Relaxed structures: amorphous C at 3.254 g/cm³

A learned potential made each cell by melting and quenching, and DFT then relaxed it at 0 K.

A cell of the glass, at a fixed density (C100), relaxed in r2SCAN+rVV10:
100
Lattice="8.4945 0 0 0 8.4945 0 0 0 8.4945" pbc="T T T"
C 4.049 0.458 0.25
C 7.046 8.472 0.312
C 4.702 3.812 0.487
C 6.283 1.185 0.605
C 0.188 6.807 0.71
C 7.569 3.206 0.813
C 2.62 7.066 0.811
C 1.647 1.219 0.893
C 7.582 5.63 0.934
C 4.028 6.261 0.886
C 2.762 0.153 1.034
C 5.007 0.84 1.327
C 5.381 6.946 1.324
C 2.45 4.114 1.387
C 8.032 4.338 1.361
C 3.869 4.797 1.37
C 8.034 8.022 1.386
C 7.068 2.1 1.608
C 1.5 6.465 1.606
C 0.536 0.65 1.831
C 2.108 2.6 1.972
C 5.073 3.313 2.038
C 6.511 6.227 1.981
C 4.563 1.975 2.19
C 1.661 5.034 2.202
C 5.131 8.147 2.319
C 8.279 1.774 2.502
C 0.323 4.347 2.477
C 2.826 0.373 2.602
C 7.375 7.392 2.598
C 6.011 2.305 2.697
C 3.203 1.858 2.84
C 0.77 2.928 2.824
C 4.554 4.529 2.769
C 1.385 0.08 2.977
C 5.904 5.389 3.029
C 1.349 7.103 2.958
C 3.885 8.018 3.11
C 6.243 8.218 3.341
C 8.462 6.729 3.462
C 8.269 5.17 3.641
C 2.203 5.082 3.671
C 6.352 1.305 3.847
C 7.852 1.444 3.923
C 3.458 4.202 3.994
C 6.796 4.902 3.98
C 2.311 6.608 4.129
C 3.186 2.528 4.223
C 3.702 7.194 4.153
C 0.627 0.397 4.29
C 0.771 3.193 4.401
C 0.914 4.678 4.453
C 6.136 7.377 4.569
C 0.168 7.502 4.739
C 7.98 2.551 5.01
C 1.876 2.486 5.072
C 6.158 4.465 5.122
C 4.853 6.967 5.141
C 5.671 1.807 5.172
C 4.154 2.07 5.362
C 1.384 6.819 5.409
C 1.269 1.129 5.481
C 3.739 4.611 5.49
C 7.415 7.538 5.521
C 6.519 3.107 5.62
C 1.065 5.378 5.703
C 4.972 5.428 5.678
C 8.414 1.55 6.043
C 7.371 0.386 6.276
C 5.966 0.84 6.339
C 2.313 3.264 6.303
C 3.832 3.27 6.262
C 2.304 4.763 6.262
C 3.677 0.902 6.383
C 4.77 8.298 6.384
C 8.364 5.318 6.518
C 2.117 0.55 6.646
C 7.678 6.634 6.709
C 1.699 7.509 6.842
C 5.159 5.589 7.138
C 6.322 3.031 7.208
C 7.956 4.464 7.431
C 0.061 1.753 7.52
C 6.45 6.351 7.534
C 5.741 1.688 7.615
C 0.272 7.433 7.621
C 7.959 0.259 7.672
C 4.224 1.546 7.722
C 2.263 5.194 7.657
C 2.235 2.911 7.75
C 2.577 6.624 7.8
C 4.706 7.836 7.83
C 1.502 1.627 7.938
C 3.783 2.913 7.876
C 7.706 3.048 7.856
C 4.098 6.475 7.867
C 5.674 4.321 7.965
C 6.909 5.17 8.22
C 2.012 4.173 8.478
C 5.992 7.44 8.479

A cell of the glass, at a fixed density (C100), relaxed in r2SCAN+rVV10:
100
Lattice="8.4945 0 0 0 8.4945 0 0 0 8.4945" pbc="T T T"
C 1.902 2.059 0.105
C 6.066 5.423 0.213
C 7.81 1.847 0.266
C 0.886 4.599 0.392
C 3.212 5.67 0.501
C 0.947 6.985 0.486
C 1.61 3.376 0.742
C 6.324 8.375 0.651
C 2.768 0.133 0.769
C 6.796 4.19 0.843
C 0.676 2.136 0.878
C 1.714 5.75 0.896
C 4.293 2.22 0.973
C 8.064 6.426 1.036
C 7.087 0.887 1.104
C 2.99 1.514 1.166
C 8.145 4.825 1.229
C 1.601 8.088 1.211
C 5.448 6.103 1.422
C 5.471 7.637 1.556
C 5.337 2.213 1.849
C 4.047 5.636 1.817
C 2.373 3.51 2.102
C 6.231 3.462 2.134
C 0.88 1.658 2.233
C 0.993 0.174 2.471
C 2.341 2.09 2.475
C 1.464 5.78 2.492
C 7.665 6.811 2.478
C 7.187 0.939 2.575
C 6.367 6.112 2.588
C 3.785 4.282 2.724
C 8.419 4.444 2.663
C 5.08 8.269 2.723
C 5.683 1.139 2.912
C 1.392 4.318 2.857
C 3.641 6.557 2.86
C 8.008 8.197 2.991
C 8.197 1.971 3.088
C 7.542 3.356 3.145
C 5.264 4.084 3.15
C 0.039 5.855 3.235
C 2.391 6.558 3.185
C 5.828 5.457 3.638
C 1.948 0.237 3.673
C 2.727 1.504 3.822
C 4.466 7.392 3.757
C 3.154 4.434 4.13
C 1.848 4.339 4.197
C 5.38 1.656 4.268
C 2.116 7.435 4.289
C 5.577 3.214 4.36
C 0.082 1.402 4.46
C 8.191 8.385 4.507
C 1.546 1.242 4.741
C 7.063 3.417 4.678
C 5.367 6.439 4.657
C 3.929 1.441 4.781
C 0.134 5.972 4.826
C 3.456 7.457 4.974
C 0.78 7.357 5.052
C 1.131 4.922 5.246
C 7.625 2.151 5.319
C 6.306 1.242 5.433
C 3.729 4.704 5.433
C 4.802 3.677 5.53
C 7.064 8.379 5.507
C 4.149 6.155 5.582
C 6.352 7.063 5.633
C 3.543 0.248 5.746
C 4.163 2.394 5.918
C 7.47 5.884 5.871
C 7.059 4.368 5.99
C 2.032 0.655 6.156
C 1.218 7.817 6.416
C 1.534 4.701 6.512
C 5.314 1.616 6.632
C 8.391 2.358 6.589
C 5.701 4.076 6.623
C 2.914 4.248 6.715
C 4.532 0.23 6.934
C 3.183 2.74 6.932
C 5.516 7.484 6.872
C 7.468 0.133 7
C 4.588 6.374 7.017
C 1.978 1.882 7.116
C 7.931 3.667 7.124
C 8.204 6.042 7.229
C 7.973 1.282 7.432
C 0.443 4.734 7.489
C 0.787 7.082 7.46
C 5.667 2.842 7.553
C 5.118 5.116 7.57
C 6.608 7.748 7.864
C 3.785 4.531 8.044
C 3.633 6.806 8.059
C 4.247 3.043 8.232
C 3.603 8.137 8.181
C 7.001 3.127 8.293
C 7.184 6.399 8.304

A cell of the glass, at a fixed density (C100), relaxed in r2SCAN+rVV10:
100
Lattice="8.4945 0 0 0 8.4945 0 0 0 8.4945" pbc="T T T"
C 6.498 4.266 0.03
C 0.161 5.683 0.013
C 4.218 3.165 0.064
C 2.944 2.272 0.257
C 0.887 3.732 0.268
C 1.634 5.14 0.386
C 3.964 7.031 0.398
C 8.005 4.418 0.588
C 5.271 6.39 0.577
C 0.715 0.351 0.656
C 5.383 4.931 0.837
C 7.769 6.724 0.76
C 3.535 1.029 0.855
C 1.625 2.754 1.075
C 1.024 1.448 1.341
C 6.245 2.256 1.33
C 4.379 3.906 1.347
C 6.269 0.684 1.366
C 0.045 7.83 1.456
C 2.314 5.633 1.659
C 3.345 6.78 1.778
C 5.64 5.85 1.887
C 7.428 0.059 2.128
C 7.775 4.592 2.078
C 7.064 6.07 2.086
C 3.038 4.358 2.161
C 5.24 0.274 2.33
C 3.894 0.784 2.273
C 5.377 3.086 2.279
C 6.901 3.282 2.384
C 1.706 3.516 2.384
C 3.026 8.044 2.648
C 0.912 1.243 2.742
C 0.586 4.632 2.846
C 1.396 5.898 2.838
C 4.448 6.071 2.755
C 0.781 7.324 2.903
C 7.002 7.336 2.97
C 1.709 0.03 3.192
C 7.96 1.035 3.154
C 1.358 2.48 3.393
C 3.589 4.945 3.372
C 7.355 2.408 3.518
C 5.753 7.992 3.472
C 3.802 1.644 3.565
C 4.896 2.675 3.657
C 4.801 6.945 3.875
C 8.101 7.375 3.927
C 2.368 5.581 4.132
C 3.565 7.654 4.09
C 2.496 2.175 4.193
C 0.137 2.868 4.242
C 4.183 3.974 4.318
C 0.342 4.285 4.302
C 7.8 0.274 4.448
C 6.112 2.125 4.469
C 2.235 0.78 4.601
C 3.671 0.489 4.654
C 6.283 0.487 4.654
C 2.608 6.822 4.794
C 7.752 5.008 4.99
C 8.135 6.409 4.999
C 2.872 3.367 5.061
C 1.775 4.489 5.083
C 5.188 6.198 5.063
C 4.965 4.86 5.215
C 8.47 2.26 5.536
C 0.038 0.8 5.628
C 1.472 0.378 5.705
C 1.713 7.35 5.847
C 5.746 0.044 6.012
C 4.308 0.645 6.024
C 5.697 2.716 6.1
C 0.438 6.62 6.062
C 5.743 7.02 6.101
C 4.448 2.044 6.29
C 3.295 2.903 6.446
C 7.686 4.552 6.402
C 5.268 4.218 6.461
C 1.521 4.659 6.639
C 8.087 3.043 6.685
C 2.8 7.316 6.855
C 8.086 0.383 6.98
C 1.96 0.863 7.029
C 0.289 5.487 6.984
C 3.362 0.126 7.118
C 6.406 4.892 7.149
C 6.628 0.677 7.205
C 6.641 2.255 7.198
C 6.269 6.393 7.157
C 2.22 2.29 7.314
C 1.041 3.306 7.332
C 3.876 3.991 7.343
C 2.652 5.068 7.639
C 3.178 6.414 7.727
C 0.695 0.387 7.761
C 4.168 0.037 8.441
C 5.957 0.081 8.438
C 6.434 7.096 8.436
C 5.984 2.837 8.469

A cell of the glass, at a fixed density (C100), relaxed in r2SCAN+rVV10:
100
Lattice="8.4945 0 0 0 8.4945 0 0 0 8.4945" pbc="T T T"
C 6.423 4.849 0.047
C 7.697 6.875 0.024
C 6.044 2.454 0.115
C 4.346 0.316 0.164
C 3.868 6.286 0.269
C 3.172 3.046 0.442
C 1.477 6.455 0.391
C 1.787 1.088 0.517
C 7.451 1.804 0.479
C 5.07 7.414 0.497
C 5.546 3.842 0.633
C 0.396 7.544 0.587
C 2.936 0.074 0.776
C 7.172 5.681 0.788
C 5.279 1.302 0.868
C 6.682 0.575 1.059
C 0.436 3.816 1.179
C 8.306 2.518 1.546
C 1.816 5.838 1.719
C 3.353 5.766 1.724
C 3.374 2.978 1.839
C 1.144 1.714 1.895
C 4.651 1.874 2.11
C 5.078 7.338 2.066
C 0.175 7.87 2.055
C 5.359 4.087 2.187
C 7.262 5.556 2.244
C 1.02 4.646 2.3
C 3.073 8.392 2.344
C 7.12 0.005 2.425
C 3.894 4.374 2.399
C 3.735 6.99 2.556
C 2.228 2.554 2.724
C 0.994 6.734 2.686
C 0.645 0.619 2.778
C 7.32 2.458 2.848
C 5.674 2.685 2.825
C 6.216 5.021 2.91
C 5.854 7.981 2.939
C 3.985 0.941 3.048
C 0.039 5.652 3.001
C 7.747 1.039 3.38
C 1.874 3.87 3.472
C 1.764 0.101 3.597
C 3.295 4.303 3.836
C 3.039 1.848 3.873
C 7.541 3.427 3.907
C 1.738 7.182 3.914
C 5.007 0.237 3.998
C 3.307 6.848 3.982
C 5.341 2.641 4.339
C 6.005 5.05 4.444
C 8.421 5.745 4.437
C 3.822 2.942 4.581
C 2.129 1.024 4.653
C 3.409 5.581 4.739
C 0.088 3.227 4.831
C 6.325 3.626 4.826
C 4.188 7.795 4.802
C 7.317 1.007 4.902
C 5.77 1.23 4.934
C 1.328 3.677 4.874
C 7.123 5.854 4.983
C 1.028 6.559 5.118
C 4.78 5.55 5.331
C 5.059 6.984 5.675
C 6.545 7.054 5.706
C 7.945 2.415 5.814
C 2.337 6.063 5.895
C 7.472 8.21 5.879
C 1.764 1.04 6.087
C 3.402 2.906 6.1
C 0.332 7.442 6.195
C 6.75 3.325 6.285
C 2.06 3.699 6.257
C 3.955 7.881 6.301
C 7.142 5.876 6.464
C 5.608 1.152 6.556
C 4.894 4.839 6.639
C 3.019 1.611 6.819
C 0.403 1.954 6.787
C 2.659 7.349 6.835
C 1.417 8.271 6.805
C 4.531 3.403 6.923
C 2.291 5.066 6.925
C 4.26 0.616 7.077
C 5.752 2.534 7.069
C 6.375 4.826 7.076
C 6.892 0.328 7.158
C 8.325 6.34 7.191
C 1.223 3.009 7.393
C 3.798 5.186 7.716
C 8.119 1.137 7.777
C 1.073 5.422 7.829
C 2.341 2.188 8.134
C 0.779 0.237 8.219
C 4.164 3.845 8.315
C 0.725 4.074 8.364
C 2.72 7.17 8.428
C 6.556 7.916 8.451

A cell of the glass, at a fixed density (C100), relaxed in r2SCAN+rVV10:
100
Lattice="8.4945 0 0 0 8.4945 0 0 0 8.4945" pbc="T T T"
C 8.285 3.163 0.07
C 3.042 0.559 0.234
C 4.222 6.699 0.203
C 4.984 1.911 0.309
C 6.863 3.59 0.303
C 2.788 6.209 0.589
C 7.632 8.211 0.63
C 2.076 3.178 0.726
C 0.274 0.755 0.819
C 7.034 5.355 0.762
C 3.042 4.604 0.867
C 6.146 8.329 0.98
C 1.829 0.131 1.206
C 3.848 1.437 1.171
C 6.002 2.712 1.176
C 0.013 5.416 1.177
C 0.656 3.155 1.296
C 5.191 7.005 1.444
C 2.769 2.33 1.742
C 2.101 7.114 1.672
C 0.421 1.786 2.025
C 6.21 5.876 2
C 0.842 6.376 2.069
C 0.29 4.26 2.165
C 5.972 0.651 2.299
C 4.414 0.687 2.373
C 1.812 1.279 2.366
C 6.521 2.052 2.389
C 2.819 4.639 2.412
C 5.497 3.216 2.515
C 4.341 7.699 2.575
C 1.325 5.109 2.737
C 3.051 3.279 2.9
C 3.063 7.055 2.881
C 8.423 7.152 2.858
C 5.819 4.705 2.957
C 7.824 2.183 3.087
C 7.042 6.725 3.053
C 3.409 5.593 3.334
C 4.376 2.869 3.429
C 8.135 3.64 3.412
C 6.428 8.099 3.387
C 3.907 1.314 3.672
C 2.341 1.437 3.873
C 5.138 7.769 3.877
C 0.151 7.985 3.869
C 6.885 4.436 4.009
C 4.688 5.229 3.961
C 2.273 2.908 4.115
C 1.18 5.137 4.251
C 2.534 7.261 4.324
C 0.978 3.651 4.381
C 7.359 0.052 4.45
C 7.594 1.525 4.511
C 2.478 5.774 4.546
C 7.19 5.88 4.514
C 4.462 0.372 4.712
C 4.601 3.806 4.659
C 4.941 6.61 4.802
C 1.266 7.94 4.762
C 6.085 3.642 5.106
C 1.618 0.852 5.174
C 0.046 5.729 5.226
C 6.399 2.147 5.312
C 3.713 7.611 5.256
C 0.307 1.704 5.527
C 3.398 3.287 5.483
C 6.202 6.545 5.619
C 0.544 3.209 5.705
C 5.076 1.256 5.76
C 0.698 7.071 5.933
C 6.844 7.981 5.896
C 2.598 5.486 5.963
C 8.101 4.392 6.239
C 2.643 4.209 6.323
C 2.402 0.583 6.406
C 6.573 4.254 6.417
C 4.016 2.241 6.521
C 3.114 7.805 6.629
C 1.988 6.598 6.699
C 8.133 7.973 6.713
C 5.96 0.587 6.781
C 8.264 1.186 6.833
C 6.838 1.816 6.762
C 1.496 3.531 6.923
C 6.066 5.644 6.906
C 2.758 1.468 7.449
C 6.277 3.205 7.439
C 0.34 4.271 7.551
C 4.766 2.987 7.731
C 4.782 5.535 7.844
C 1.784 2.453 7.883
C 6.915 6.184 8.008
C 7.663 7.386 7.998
C 3.968 8.047 8.023
C 0.373 1.763 8.094
C 1.741 6.198 8.06
C 5.338 0.417 8.181
C 4.261 4.351 8.342
C 0.714 5.387 8.382

A cell of the glass, at a fixed density (C100), relaxed in r2SCAN+rVV10:
100
Lattice="8.4945 0 0 0 8.4945 0 0 0 8.4945" pbc="T T T"
C 7.639 3.518 0.107
C 5.59 6.877 0.158
C 5.715 5.299 0.329
C 8.141 7.02 0.281
C 4.065 0.289 0.512
C 2.928 3.827 0.621
C 8.22 5.528 0.637
C 4.173 7.185 0.587
C 6.794 0.641 0.775
C 1.035 7.5 0.759
C 1.628 3.777 0.858
C 6.814 7.571 0.922
C 1.453 0.594 0.973
C 5.094 2.596 0.97
C 5.33 1.036 1.145
C 2.904 0.635 1.468
C 7.471 2.985 1.561
C 3.796 3.179 1.577
C 5.665 4.831 1.8
C 7.669 1.451 1.857
C 6.042 3.311 1.905
C 3.892 7.006 2.062
C 0.699 1.101 2.217
C 1.325 3.621 2.236
C 8.133 5.272 2.151
C 3.205 1.959 2.28
C 1.279 7.25 2.267
C 6.608 7.195 2.405
C 2.761 7.919 2.422
C 8.353 3.797 2.464
C 5.393 0.693 2.619
C 6.705 5.672 2.59
C 4.404 4.625 2.671
C 1.8 2.287 2.812
C 5.207 7.672 2.84
C 3.443 5.759 2.887
C 1.946 4.936 3.042
C 0.779 5.951 2.981
C 6.892 1.013 3.126
C 0.55 8.293 3.095
C 4.438 1.623 3.274
C 5.584 2.885 3.403
C 7.531 8.086 3.407
C 8.058 3.472 3.903
C 2.848 8.146 3.892
C 6.852 2.303 4.015
C 5.131 4.212 3.989
C 6.351 5.254 4.039
C 2.039 2.677 4.238
C 3.55 6.743 4.245
C 2.082 4.164 4.31
C 3.775 0.882 4.422
C 4.999 7.346 4.354
C 1.43 8.176 4.399
C 0.139 6.096 4.472
C 7.624 4.75 4.605
C 0.832 3.34 4.745
C 7.471 7.264 4.725
C 6.148 6.503 4.862
C 3.019 1.968 5.144
C 4.733 0.104 5.285
C 1.139 0.629 5.441
C 6.567 2.125 5.419
C 4.369 4.232 5.365
C 2.904 4.705 5.397
C 2.807 6.18 5.416
C 1.344 6.643 5.398
C 5.684 1.085 6.003
C 2.169 1.266 6.034
C 7.64 4.345 6.033
C 3.807 2.898 6.077
C 0.487 3.771 6.072
C 7.628 7.956 6.132
C 0.086 0.524 6.224
C 6.932 3.054 6.306
C 6.015 6.149 6.335
C 4.855 5.266 6.474
C 3.661 6.531 6.626
C 4.288 7.92 6.63
C 2.721 3.999 6.777
C 6.487 0.137 6.865
C 7.276 5.517 6.949
C 1.05 6.769 6.891
C 4.647 1.937 6.967
C 1.274 3.956 7.103
C 8.125 6.848 7.168
C 5.63 7.426 7.192
C 2.395 1.107 7.356
C 0.066 1.043 7.504
C 3.813 0.722 7.57
C 6.816 2.636 7.699
C 4.867 4.514 7.819
C 7.156 1.07 7.907
C 5.32 2.918 7.986
C 3.401 4.639 8.023
C 1.811 6.851 8.044
C 3.194 6.334 8.053
C 1.273 1.136 8.154
C 0.617 4.191 8.429
C 7.085 4.944 8.396
